Relaxed surfaces of La3Rh4As4 (Pmmm)

Miller indices refer to the conventional cell with roughly a = 4.1 Å, b = 4.3 Å, c = 12.6 Å. A slab's termination, or an adsorbate's site, needn't be the most stable one. Unless it was free, the lattice is the bulk crystal's, which may come from another functional.

A (001) slab (8 As, 6 La and 8 Rh atoms), relaxed in RPBE:
22
Lattice="4.3395 0 0 0 8.3319 0 0 0 28.4161" pbc="T T F"
La 0 0 8.362
As 2.17 2.014 9.158
As 2.17 6.318 9.158
Rh 0 2.176 10.274
Rh 0 6.156 10.274
La 2.17 4.166 11.585
La 2.17 0 11.712
As 0 2.091 12.726
As 0 6.241 12.726
Rh 0 0 14.2
Rh 2.17 2.083 14.208
Rh 0 4.166 14.216
Rh 2.17 6.249 14.208
As 0 2.075 15.69
As 0 6.257 15.69
La 2.17 4.166 16.704
La 2.17 0 16.831
Rh 0 1.99 18.142
Rh 0 6.342 18.142
As 2.17 2.152 19.259
As 2.17 6.18 19.259
La 0 4.166 20.055

A (001) slab with H added as an adsorbate (16 As, 1 H, 12 La and 16 Rh atoms), relaxed in RPBE with the first 34 atoms held:
45
Lattice="-8.679 0 0 -4.3395 -8.3319 0 0 0 28.4161" pbc="T T F"
La -4.34 0 7.112
La 0 0 7.112
As -10.849 -6.318 7.908
As -6.509 -6.318 7.908
As -6.509 -2.014 7.908
As -2.17 -2.014 7.908
Rh -8.679 -6.156 9.024
Rh -4.34 -6.156 9.024
Rh -8.679 -2.176 9.024
Rh -4.34 -2.176 9.024
La -6.509 -4.166 10.335
La -2.17 -4.166 10.335
La -6.509 0 10.462
La -2.17 0 10.462
As -8.679 -6.241 11.476
As -4.34 -6.241 11.476
As -8.679 -2.091 11.476
As -4.34 -2.091 11.476
Rh -4.34 0 12.95
Rh 0 0 12.95
Rh -10.849 -6.249 12.958
Rh -6.509 -6.249 12.958
Rh -8.679 -4.166 12.966
Rh -4.34 -4.166 12.966
Rh -6.509 -2.083 12.958
Rh -2.17 -2.083 12.958
As -8.679 -6.257 14.44
As -4.34 -6.257 14.44
As -8.679 -2.075 14.44
As -4.34 -2.075 14.44
La -6.509 -4.166 15.454
La -2.17 -4.166 15.454
La -6.509 0 15.581
La -2.17 0 15.581
Rh -8.642 -6.332 16.887
Rh -4.376 -6.332 16.887
Rh -8.642 -2 16.887
Rh -4.376 -2 16.887
As -10.849 -6.228 17.902
As -2.17 -2.104 17.902
As -6.509 -6.026 18.03
As -6.509 -2.306 18.03
La -8.895 -4.166 19.021
La -4.124 -4.166 19.021
H -2.17 -4.166 20.378

A (001) slab with H added as an adsorbate (16 As, 1 H, 12 La and 16 Rh atoms), relaxed in RPBE with the first 34 atoms held:
45
Lattice="-8.679 0 0 -4.3395 -8.3319 0 0 0 28.4161" pbc="T T F"
La -4.34 0 7.112
La 0 0 7.112
As -10.849 -6.318 7.908
As -6.509 -6.318 7.908
As -6.509 -2.014 7.908
As -2.17 -2.014 7.908
Rh -8.679 -6.156 9.024
Rh -4.34 -6.156 9.024
Rh -8.679 -2.176 9.024
Rh -4.34 -2.176 9.024
La -6.509 -4.166 10.335
La -2.17 -4.166 10.335
La -6.509 0 10.462
La -2.17 0 10.462
As -8.679 -6.241 11.476
As -4.34 -6.241 11.476
As -8.679 -2.091 11.476
As -4.34 -2.091 11.476
Rh -4.34 0 12.95
Rh 0 0 12.95
Rh -10.849 -6.249 12.958
Rh -6.509 -6.249 12.958
Rh -8.679 -4.166 12.966
Rh -4.34 -4.166 12.966
Rh -6.509 -2.083 12.958
Rh -2.17 -2.083 12.958
As -8.679 -6.257 14.44
As -4.34 -6.257 14.44
As -8.679 -2.075 14.44
As -4.34 -2.075 14.44
La -6.509 -4.166 15.454
La -2.17 -4.166 15.454
La -6.509 0 15.581
La -2.17 0 15.581
H 0 0 16.83
Rh -4.34 -6.468 16.902
Rh -8.679 -6.347 16.902
Rh -4.34 -1.985 16.902
Rh -8.679 -1.864 16.902
As -10.855 -6.107 17.997
As -6.503 -6.107 17.997
As -6.516 -2.225 17.997
As -2.163 -2.225 17.997
La -8.679 -4.171 18.87
La -4.34 -4.161 18.87

A (001) slab with H added as an adsorbate (16 As, 1 H, 12 La and 16 Rh atoms), relaxed in RPBE with the first 34 atoms held:
45
Lattice="-8.679 0 0 -4.3395 -8.3319 0 0 0 28.4161" pbc="T T F"
La -4.34 0 7.112
La 0 0 7.112
As -10.849 -6.318 7.908
As -6.509 -6.318 7.908
As -6.509 -2.014 7.908
As -2.17 -2.014 7.908
Rh -8.679 -6.156 9.024
Rh -4.34 -6.156 9.024
Rh -8.679 -2.176 9.024
Rh -4.34 -2.176 9.024
La -6.509 -4.166 10.335
La -2.17 -4.166 10.335
La -6.509 0 10.462
La -2.17 0 10.462
As -8.679 -6.241 11.476
As -4.34 -6.241 11.476
As -8.679 -2.091 11.476
As -4.34 -2.091 11.476
Rh -4.34 0 12.95
Rh 0 0 12.95
Rh -10.849 -6.249 12.958
Rh -6.509 -6.249 12.958
Rh -8.679 -4.166 12.966
Rh -4.34 -4.166 12.966
Rh -6.509 -2.083 12.958
Rh -2.17 -2.083 12.958
As -8.679 -6.257 14.44
As -4.34 -6.257 14.44
As -8.679 -2.075 14.44
As -4.34 -2.075 14.44
La -6.509 -4.166 15.454
La -2.17 -4.166 15.454
La -6.509 0 15.581
La -2.17 0 15.581
Rh -8.703 -6.284 16.914
Rh -4.315 -6.284 16.914
Rh -8.68 -2.01 16.879
Rh -4.339 -2.01 16.879
As -6.509 -6.281 18.047
As -2.17 -2.213 17.999
As -6.509 -2.124 18.019
As -10.849 -6.373 18.235
La -8.635 -4.217 18.786
La -4.384 -4.217 18.786
H -10.849 -7.79 18.865

A (001) slab with CH3 added as an adsorbate (16 As, 1 C, 3 H, 12 La and 16 Rh atoms), relaxed in RPBE with the first 34 atoms held:
48
Lattice="-8.679 0 0 -4.3395 -8.3319 0 0 0 28.4161" pbc="T T F"
La -4.34 0 7.112
La 0 0 7.112
As -10.849 -6.318 7.908
As -6.509 -6.318 7.908
As -6.509 -2.014 7.908
As -2.17 -2.014 7.908
Rh -8.679 -6.156 9.024
Rh -4.34 -6.156 9.024
Rh -8.679 -2.176 9.024
Rh -4.34 -2.176 9.024
La -6.509 -4.166 10.335
La -2.17 -4.166 10.335
La -6.509 0 10.462
La -2.17 0 10.462
As -8.679 -6.241 11.476
As -4.34 -6.241 11.476
As -8.679 -2.091 11.476
As -4.34 -2.091 11.476
Rh -4.34 0 12.95
Rh 0 0 12.95
Rh -10.849 -6.249 12.958
Rh -6.509 -6.249 12.958
Rh -8.679 -4.166 12.966
Rh -4.34 -4.166 12.966
Rh -6.509 -2.083 12.958
Rh -2.17 -2.083 12.958
As -8.679 -6.257 14.44
As -4.34 -6.257 14.44
As -8.679 -2.075 14.44
As -4.34 -2.075 14.44
La -6.509 -4.166 15.454
La -2.17 -4.166 15.454
La -6.509 0 15.581
La -2.17 0 15.581
Rh -8.642 -6.33 16.89
Rh -4.383 -6.333 16.887
Rh -8.641 -2.002 16.89
Rh -4.383 -2 16.887
As -10.853 -6.233 17.898
As -2.174 -2.1 17.897
As -6.51 -6.018 18.035
As -6.51 -2.314 18.035
La -8.92 -4.167 19.025
La -4.099 -4.166 19.037
C -2.238 -4.167 21.039
H -2.803 -5.048 21.416
H -2.758 -3.261 21.422
H -9.988 -4.196 21.651

A (001) slab with CH3 added as an adsorbate (16 As, 1 C, 3 H, 12 La and 16 Rh atoms), relaxed in RPBE with the first 34 atoms held:
48
Lattice="-8.679 0 0 -4.3395 -8.3319 0 0 0 28.4161" pbc="T T F"
La -4.34 0 7.112
La 0 0 7.112
As -10.849 -6.318 7.908
As -6.509 -6.318 7.908
As -6.509 -2.014 7.908
As -2.17 -2.014 7.908
Rh -8.679 -6.156 9.024
Rh -4.34 -6.156 9.024
Rh -8.679 -2.176 9.024
Rh -4.34 -2.176 9.024
La -6.509 -4.166 10.335
La -2.17 -4.166 10.335
La -6.509 0 10.462
La -2.17 0 10.462
As -8.679 -6.241 11.476
As -4.34 -6.241 11.476
As -8.679 -2.091 11.476
As -4.34 -2.091 11.476
Rh -4.34 0 12.95
Rh 0 0 12.95
Rh -10.849 -6.249 12.958
Rh -6.509 -6.249 12.958
Rh -8.679 -4.166 12.966
Rh -4.34 -4.166 12.966
Rh -6.509 -2.083 12.958
Rh -2.17 -2.083 12.958
As -8.679 -6.257 14.44
As -4.34 -6.257 14.44
As -8.679 -2.075 14.44
As -4.34 -2.075 14.44
La -6.509 -4.166 15.454
La -2.17 -4.166 15.454
La -6.509 0 15.581
La -2.17 0 15.581
Rh -4.339 -6.373 16.866
Rh -8.68 -6.333 16.903
Rh -8.68 -2 16.903
Rh -4.339 -1.958 16.866
As -10.868 -6.164 17.978
As -6.491 -6.166 17.974
As -6.491 -2.165 17.973
As -2.189 -2.168 17.978
La -8.678 -4.167 18.83
La -4.345 -4.166 19.109
C -4.422 -4.18 21.629
H -4.78 -5.15 22.024
H -5.099 -3.397 22.018
H -3.433 -3.994 22.09
